Relaxed structures: amorphous Hf57La23Sr11Si9 oxide

A learned potential made each cell by melting and quenching, and DFT then relaxed it at 0 K.

A cell of the glass, with its volume free (Hf20La8O62Si3Sr4), relaxed in r2SCAN+rVV10:
97
Lattice="11.0149 0 0 0 11.0149 0 0 0 11.0149" pbc="T T T"
O 5.514 10.924 0.082
Sr 2.149 1.164 0.325
O 2.392 4.401 0.333
O 7.796 5.168 0.488
Hf 8.527 3.13 0.572
Hf 4.339 3.771 0.641
O 10.652 2.497 0.663
O 2.451 9.892 0.789
O 0.129 5.353 0.894
O 6.285 3.149 1.014
La 4.585 8.804 1.03
Sr 9.448 7.094 1.078
O 0.746 7.794 1.24
O 7.25 8.626 1.209
Hf 1.991 6.224 1.454
O 8.052 1.007 1.613
Hf 6.009 1.199 1.64
O 10.236 10.386 1.72
O 3.942 1.957 1.85
O 8.72 3.632 2.473
O 4.165 4.685 2.468
O 3.183 7.694 2.6
Si 7.315 8.18 2.747
Sr 0.109 3.717 2.779
La 6.762 4.673 2.948
O 5.139 10.79 2.911
O 7.924 6.732 3.023
La 1.167 9.287 2.972
Hf 9.18 0.294 3.192
O 6.021 2.181 3.444
O 1.745 5.532 3.383
O 5.793 8.224 3.395
O 8.09 9.339 3.636
Hf 3.965 1.366 3.91
O 10.685 7.754 4.011
O 10.2 1.916 4.137
O 2.13 2.583 4.066
Hf 3.257 4.367 4.326
O 2.436 0.029 4.356
Hf 4.014 7.537 4.441
O 10.676 10.52 4.393
O 7.64 0.501 4.541
Hf 6.198 9.967 4.734
O 10.428 4.867 4.797
O 4.724 5.743 4.921
Hf 0.834 1.054 5.121
O 7.464 3.878 5.076
Hf 0.666 6.434 5.113
O 4.489 3.007 5.177
O 2.22 7.832 5.21
Hf 6.595 1.996 5.443
O 5.129 0.545 5.497
Hf 9.442 3.379 5.607
O 4.653 8.981 5.57
La 9.496 8.873 5.758
O 2.059 4.961 5.931
O 7.194 9.356 6.395
O 8.382 1.865 6.547
O 0.252 2.542 6.573
O 10.762 7.189 6.714
O 0.657 10.803 6.718
La 6.317 5.133 6.8
Sr 2.992 9.898 6.951
O 7.979 6.996 7.123
O 2.623 1.69 7.298
O 9.008 4.285 7.325
O 6.189 2.624 7.459
Hf 1.798 3.714 7.48
O 5.217 6.999 7.573
O 3.71 4.144 7.993
Hf 6.694 8.221 8.078
Hf 4.371 2.182 8.249
Hf 0.48 0.977 8.302
Hf 8.186 2.7 8.446
O 4.79 0.193 8.501
La 9.702 6.282 8.53
O 9.634 1.177 8.721
O 0.958 5.09 8.73
O 2.081 8.375 8.697
La 3.381 6.506 8.914
O 6.951 4.465 9.057
O 7.198 10.041 9.144
O 1.317 2.544 9.303
O 5.039 8.832 9.545
Si 5.648 10.362 9.576
O 7.332 6.988 9.689
O 9.498 3.943 9.849
O 0.725 10.752 9.834
O 10.272 8.343 10.022
O 7.714 1.836 10.213
O 4.114 2.397 10.174
Si 6.798 5.549 10.264
Hf 1.241 8.815 10.434
Hf 0.419 3.966 10.471
La 9.098 10.71 10.618
O 5.217 5.49 10.748
O 2.897 7.268 10.984

A cell of the glass, with its volume free (Hf20La8O62Si3Sr4), relaxed in r2SCAN+rVV10:
97
Lattice="10.9861 0 0 0 10.9861 0 0 0 10.9861" pbc="T T T"
O 5.783 0.126 0.059
Si 6.973 1.237 0.147
O 0.473 10.482 0.134
Hf 3.851 0.823 0.23
Hf 10.357 1.119 0.217
O 9.716 6.613 0.496
La 3.695 8.305 0.47
Hf 9.651 4.56 0.594
O 6.333 7.089 0.726
O 0.842 2.409 0.904
O 1.557 7.407 0.883
O 4.347 2.62 1.105
O 4.058 6.117 1.44
La 2.189 4.949 1.627
O 3.188 10.678 1.72
O 7.155 1.277 1.824
O 8.638 3.36 1.893
Sr 7.096 9.575 1.942
O 9.777 0.962 2.245
Sr 0.642 9.22 2.324
O 6.009 4.597 2.416
O 10.805 4.689 2.431
Si 8.474 1.902 2.584
O 4.913 8.691 2.61
Hf 5.564 6.672 2.77
Hf 4.789 2.898 3.087
O 10.186 7.535 3.176
O 7.453 7.17 3.295
O 2.906 3.275 3.476
La 0.713 2.308 3.58
O 1.939 6.248 3.617
Hf 3.908 10.282 3.622
O 5.045 1.001 3.748
Hf 0.031 5.911 4.014
O 8.301 2.175 4.143
La 7.779 4.58 4.129
O 2.416 8.932 4.151
O 2.393 0.505 4.429
O 4.597 6.191 4.499
O 7.502 9.81 4.532
Hf 8.948 8.203 4.595
O 5.749 3.596 4.746
O 10.605 9.594 4.673
O 0.287 4.081 5.019
O 9.224 6.146 5.188
Hf 2.823 7.153 5.214
O 4.876 9.445 5.291
Hf 1.238 10.267 5.629
O 0.353 1.219 5.678
Si 6.445 9.221 5.671
Sr 6.74 1.269 5.773
O 6.946 7.692 5.807
O 0.778 6.535 5.951
Hf 5.068 4.717 6.371
La 2.98 2.146 6.498
O 7.127 4.957 6.575
O 2.026 8.596 6.594
O 3.001 4.492 6.698
O 9.369 8.239 6.664
O 9.602 3.289 6.898
O 3.987 6.776 6.885
O 5.082 2.659 6.954
Hf 0.116 4.724 6.957
Hf 8.119 6.641 7.143
O 6.588 10.006 7.092
O 2.445 0.083 7.383
Hf 10.404 1.538 7.379
Hf 0.293 7.986 7.53
O 0.01 10.16 7.577
O 8.499 1.096 7.707
O 0.992 3.126 7.888
Sr 4.266 9.013 7.888
O 9.569 5.554 7.994
O 1.154 6.13 8.447
La 7.894 3.498 8.549
O 5.188 4.857 8.473
Hf 3.271 5.676 8.514
O 7.268 7.511 8.706
La 8.482 9.854 8.684
O 9.964 7.922 9.197
Hf 1.555 10.589 9.212
O 0.14 1.163 9.26
O 1.429 8.555 9.251
O 3.992 7.126 9.599
O 2.568 1.56 9.874
Hf 1.243 3.121 9.931
O 3.462 10.181 9.961
O 2.902 4.336 10.082
O 9.911 3.079 10.194
Hf 0.408 6.986 10.313
O 6.561 2.568 10.355
O 7.906 5.013 10.483
O 8.422 0.724 10.611
Hf 7.959 7.188 10.575
O 0.539 4.958 10.773
La 5.436 4.691 10.92
O 8.169 9.103 10.903

A cell of the glass, with its volume free (Hf20La8O62Si3Sr4), relaxed in r2SCAN+rVV10:
97
Lattice="11.2336 0 0 0 11.2336 0 0 0 11.2336" pbc="T T T"
La 5.203 5.211 0.226
O 3.384 6.71 0.304
O 1.157 4.133 0.398
O 9.175 4.566 0.605
Hf 8.909 6.611 1.025
Hf 3.387 8.758 1.145
Hf 6.577 9.073 1.125
O 3.69 3.411 1.561
O 8.269 1.935 1.707
O 10.791 6.666 1.717
O 6.479 11.056 1.706
Hf 3.907 1.376 1.791
O 8.254 8.423 2.114
O 3.395 10.58 2.086
O 1.905 1.591 2.223
Hf 1.751 3.614 2.151
O 1.928 8.035 2.304
Hf 8.919 3.68 2.431
O 5.356 5.48 2.54
O 5.032 8.578 2.486
O 8.205 5.644 2.682
O 10.931 3.362 2.914
O 6.799 3.235 3.179
Hf 7.208 1.048 3.277
La 1.085 10.778 3.3
Hf 0.388 7.28 3.439
O 5.048 1.124 3.488
O 1.584 5.148 3.517
O 9.125 0.183 3.579
O 10.624 8.969 3.645
Si 5.767 4.399 3.689
Hf 4.781 10.174 3.872
Hf 8.611 9.361 4.036
O 6.806 10.36 4.108
La 3.7 6.554 4.187
O 4.396 3.916 4.399
O 9.008 3.995 4.563
O 10.459 6.08 4.598
O 2.888 10.7 4.62
Hf 8.397 6.057 4.653
Hf 0.067 4.137 4.84
O 6.458 5.304 4.901
O 1.697 7.591 4.93
O 7.756 7.847 4.982
O 0.329 0.432 5.209
O 4.416 8.639 5.185
Hf 9.596 0.633 5.52
O 7.78 1.667 5.456
O 1.719 2.95 5.574
La 4.091 2.02 5.736
O 8.939 10.093 5.92
O 5.012 11.151 5.947
O 10.382 2.679 6.013
Hf 8.344 3.407 6.513
O 3.414 6.196 6.535
Hf 3.401 9.962 6.515
O 0.567 5.158 6.691
O 8.47 5.515 6.663
Hf 0.86 1.663 6.887
Hf 1.541 7.156 6.853
O 2.552 0.554 7.154
La 5.952 6.308 7.178
Sr 6.842 10.331 7.214
O 1.781 9.088 7.254
O 6.479 3.685 7.369
O 10.231 0.754 7.579
O 10.834 7.451 7.565
Hf 10.233 5.613 7.839
O 4.188 2.754 8.149
O 7.272 7.901 8.149
O 4.488 9.146 8.087
O 9.343 3.702 8.233
Sr 2.56 4.526 8.302
O 6.384 1.261 8.543
O 1.152 2.576 8.642
Si 5.769 2.772 8.572
O 2.112 6.975 8.931
O 9.361 9.961 8.969
Si 10.02 0.215 9.117
O 4.849 6.187 9.215
Sr 0.412 9.025 9.22
O 0.005 5.217 9.475
Hf 3.851 7.93 9.535
Sr 2.737 0.775 9.582
Hf 8.235 8.437 9.73
O 0.267 0.143 9.781
O 9.11 1.237 9.964
O 6.029 3.404 10.065
La 10.593 3.123 10.207
O 9.839 7.483 10.533
O 2.425 9.147 10.638
O 7.346 9.934 10.68
La 6.95 1.092 10.905
O 4.988 8.744 11.071
O 4.481 1.091 11.217
La 1.037 6.422 11.161
O 7.23 7.226 11.227

A cell of the glass, with its volume free (Hf20La8O64Si4Sr4), relaxed in r2SCAN+rVV10:
100
Lattice="11.27 0 0 0 11.27 0 0 0 11.27" pbc="T T T"
Sr 5.793 9.912 0.396
O 7.171 0.927 0.682
La 3.017 3.175 0.74
O 0.352 4.4 0.678
O 9.77 7.859 0.695
O 4.253 5.422 0.767
Hf 0.685 8.828 0.762
Hf 9.053 11.158 0.788
O 5.428 2.843 0.87
O 5.045 7.747 0.947
O 1.022 6.864 1.284
O 10.061 1.401 1.62
La 6.375 5.062 1.669
O 1.668 1.517 1.88
O 8.181 9.959 2.105
O 7.504 6.846 2.297
O 2.039 9.456 2.339
La 3.327 6.907 2.392
Hf 6.067 1.574 2.498
Hf 0.432 5.268 2.496
O 10.858 9.221 2.495
O 2.332 4.555 2.619
Hf 8.907 8.108 2.576
O 4.808 10.918 2.561
O 7.172 3.11 3.091
Hf 0 1.839 3.184
O 4.253 2.221 3.164
O 10.097 6.379 3.158
Hf 2.911 0.719 3.274
O 10.742 3.746 3.396
Si 0.842 9.666 3.417
O 5.003 5.519 3.623
O 0.678 11.202 3.838
O 1.327 6.405 4.161
O 6.464 0.482 4.327
O 3.717 8.303 4.273
Hf 5.047 9.854 4.346
O 1.879 2.022 4.511
O 9.876 1.555 4.668
O 6.289 8.246 4.741
O 9.38 8.459 4.715
La 8.714 3.75 4.825
La 3.151 3.968 4.753
O 0.805 8.9 4.835
O 3.345 10.855 4.88
Hf 10.744 7.006 4.957
Hf 5.662 6.401 5.328
Hf 2.387 7.694 5.667
O 7.455 5.672 5.82
La 10.367 10.948 5.849
O 3.566 6.142 5.895
O 10.25 5.296 6.009
Hf 6.512 0.65 6.254
O 5.127 4.368 6.441
O 5.436 10.237 6.375
O 0.597 7.189 6.644
Sr 7.966 8.261 6.646
O 4.751 1.763 6.675
O 7.155 2.662 6.675
O 8.216 11.043 6.794
Sr 2.541 0.638 6.968
O 1.902 4.173 6.965
Si 5.629 3.032 7.172
O 3.179 8.439 7.318
O 5.717 7.149 7.354
O 11.224 0.91 7.512
Hf 0.414 5.32 7.489
Hf 5.073 8.984 8.024
La 3.714 5.253 8.292
O 1.182 9.877 8.291
O 9.846 9.772 8.499
La 7.281 5.407 8.61
O 1.771 6.445 8.625
O 6.903 9.379 8.555
O 5.445 3.355 8.773
O 6.601 0.925 8.891
O 8.722 7.058 8.893
O 3.755 10.533 8.861
Hf 8.13 10.931 8.888
Hf 2.27 8.466 9.186
Hf 0.062 11.209 9.227
O 10.904 4.933 9.292
O 1.808 0.91 9.785
O 4.429 8.198 9.753
O 9.46 0.856 9.98
O 5.566 5.983 10.01
Hf 9.587 8.386 10.049
O 2.437 4.344 10.119
O 0.39 7.902 10.148
Si 3.058 11.199 10.202
Hf 6.309 2.22 10.433
O 7.656 3.654 10.41
Hf 1.092 5.756 10.578
O 8.183 9.818 10.651
Sr 9.996 3.097 10.802
O 2.809 6.989 10.828
O 2.31 9.831 10.884
O 4.198 0.727 11.022
Si 4.496 6.85 10.953
O 10.781 10.25 11.147

A cell of the glass, with its volume free (Hf21La8O64Si3Sr4), relaxed in r2SCAN+rVV10:
100
Lattice="11.1526 0 0 0 11.1526 0 0 0 11.1526" pbc="T T T"
La 11.105 7.814 0.003
O 8.529 9.026 0.123
O 4.852 3.936 0.328
Hf 9.299 4.661 0.292
Hf 7.2 10.58 0.633
Si 1.627 1.657 0.701
Hf 4.441 1.86 0.675
O 7.236 4.458 0.679
O 2.824 0.538 0.87
O 2.516 2.99 0.92
O 9.396 6.537 1.115
O 5.676 0.424 1.356
Hf 7.645 7.54 1.406
O 1.535 6.01 1.64
O 3.69 8.603 1.583
O 0.453 1.248 1.705
O 10.998 9.523 1.682
O 10.035 4.146 2.033
O 6.454 9.122 2.042
Hf 5.801 4.441 2.237
O 8.629 11.125 2.152
O 6.015 6.555 2.258
O 5.132 2.499 2.658
Sr 2.076 10.151 2.689
La 9.919 2.23 3.017
Hf 4.924 8.147 3.147
O 8.728 8.124 3.072
O 7.413 4.254 3.327
Hf 9.854 9.713 3.317
O 4.096 4.827 3.388
Hf 2.2 5.524 3.353
La 6.5 0.349 3.61
Sr 9.658 6.005 3.608
O 1.556 3.62 3.946
O 4.535 10.004 3.933
O 3.108 7.263 4.109
O 0.371 8.875 4.316
O 10.756 0.284 4.37
O 8.108 1.806 4.573
La 3.653 2.694 4.562
O 0.705 5.978 4.735
O 6.004 7.846 4.927
O 8.156 10.148 4.95
O 2.299 0.244 5.034
O 9.779 4.007 5.05
Hf 7.653 3.729 5.234
O 5.258 1.111 5.447
Si 0.757 0.451 5.535
Hf 1.499 7.794 5.495
Hf 0.529 4.029 5.721
O 5.624 3.747 5.756
O 7.558 5.638 5.856
Hf 4.17 10.373 5.924
O 0.613 1.999 6.05
Hf 7.467 8.661 6.136
La 5.272 6.096 6.314
O 9.292 7.835 6.281
O 2.938 8.907 6.33
O 2.396 4.856 6.401
La 8.905 0.731 6.567
O 0.216 10.636 6.779
O 5.8 9.719 6.98
O 7.813 2.878 7.099
O 3.617 2.803 7.155
O 0.604 7.54 7.232
Hf 5.567 2.27 7.273
La 9.161 5.777 7.547
O 4.047 0.424 7.557
O 10.91 4.227 7.581
Si 3.042 4.19 7.755
O 6.887 7.3 7.837
Hf 10.481 8.924 7.799
O 8.474 9.684 7.896
O 6.848 0.877 8.104
O 4.198 5.178 8.335
O 9.831 1.773 8.49
Sr 1.958 11.108 8.737
O 2.007 3.784 8.948
Hf 5.332 10.773 8.882
O 6.079 3.334 8.99
O 9.599 7.54 9.128
Hf 8.011 2.419 9.266
Hf 11.148 3.214 9.312
Hf 7.719 8.301 9.396
O 3.7 9.67 9.441
O 8.241 4.562 9.452
O 0.073 9.684 9.512
O 4.769 1.184 10.018
Hf 6.121 5.014 10.18
O 6.191 9.468 10.242
O 1.009 1.628 10.32
O 11.068 4.945 10.378
O 2.148 7.473 10.492
O 7.796 0.828 10.551
O 4.672 6.446 10.627
O 7.204 6.803 10.631
O 9.594 2.747 10.748
Hf 3.891 8.254 10.795
La 2.596 5.149 10.865
Sr 10.177 0.18 11.015

A cell of the glass, with its volume free (Hf20La8O62Si3Sr4), relaxed in r2SCAN+rVV10:
97
Lattice="10.966 0 0 0 10.966 0 0 0 10.966" pbc="T T T"
O 8.116 8.281 0.198
O 5.892 1.001 0.316
Hf 1.616 1.516 0.279
O 9.499 3.88 0.28
O 10.617 8.857 0.449
La 2.06 8.701 0.455
Si 5.631 10.379 0.577
Hf 9.564 6.892 0.667
Hf 4.576 2.492 0.761
La 1.84 5.022 0.817
O 6.262 3.585 0.94
Hf 8.957 9.937 0.941
O 10.83 1.902 1.442
O 7.926 5.824 1.386
O 4.286 9.849 1.37
O 4.962 6.182 1.487
O 6.9 10.11 1.625
O 2.716 2.807 1.742
O 1.756 0.041 1.862
O 2.054 7.068 1.947
Hf 9.868 3.655 2.21
O 10.368 5.669 2.294
Sr 6.554 7.828 2.367
O 4.737 1.33 2.461
O 9.201 8.343 2.718
O 9.458 10.892 2.716
O 8.191 3.047 2.977
La 6.268 4.724 3.145
Hf 3.495 10.834 3.074
Hf 0.296 0.907 3.207
La 7.056 1.041 3.241
O 3.184 5.035 3.359
O 0.518 3.156 3.498
Hf 2.638 6.899 3.843
O 3.013 8.949 3.781
Hf 2.675 3.216 3.913
O 7.595 6.39 4.013
Si 9.519 9.449 3.954
Hf 9.569 6.47 4.095
O 0.158 9.927 4.205
O 2.149 1.018 4.256
O 0.713 6.94 4.425
O 4.39 2.645 4.619
O 8.161 10.159 4.627
O 4.789 7.264 4.655
O 4.824 10.654 4.654
O 9.642 4.685 4.997
O 10.685 1.496 5.147
O 9.652 8.235 5.179
O 6.998 1.604 5.438
O 5.982 4.52 5.406
Hf 4.111 8.981 5.628
O 1.919 3.806 5.711
Hf 0.007 3.412 5.846
Hf 0.69 8.471 5.888
Hf 5.039 1.494 6.131
O 2.523 7.378 6.092
Hf 1.325 0.66 6.255
Hf 5.477 6.151 6.334
O 2.41 9.841 6.285
Hf 7.892 10.866 6.522
La 7.632 3.751 6.907
O 0.016 10.228 6.873
O 3.178 1.246 7.018
O 5.9 10.773 7.097
O 7.144 6.092 7.278
O 4.701 8.072 7.389
O 8.722 1.413 7.49
O 0.734 2.18 7.46
O 10.9 7.496 7.543
O 10.108 4.265 7.627
O 4.15 5.41 7.612
O 5.438 2.623 7.686
O 8.306 9.596 7.957
Hf 2.941 6.995 8.183
La 2.965 3.389 8.256
O 1.667 5.46 8.472
Hf 10.673 5.892 8.668
Sr 3.668 10.476 8.703
Sr 6.926 7.883 8.973
La 10.418 9.577 8.954
O 2.088 8.646 9.06
Sr 6.87 0.984 9.173
O 7.812 3.27 9.248
La 10.06 2.298 9.337
O 8.918 6.139 9.775
O 0.923 0.291 9.883
O 6.07 5.814 10.044
O 5.632 9.723 10.083
O 1.201 3.215 10.247
O 3.575 6.821 10.249
O 3.468 1.528 10.313
O 8.993 0.203 10.403
O 0.343 6.417 10.598
O 3.945 4.325 10.74
Hf 7.596 4.608 10.703
Si 4.708 5.813 10.898
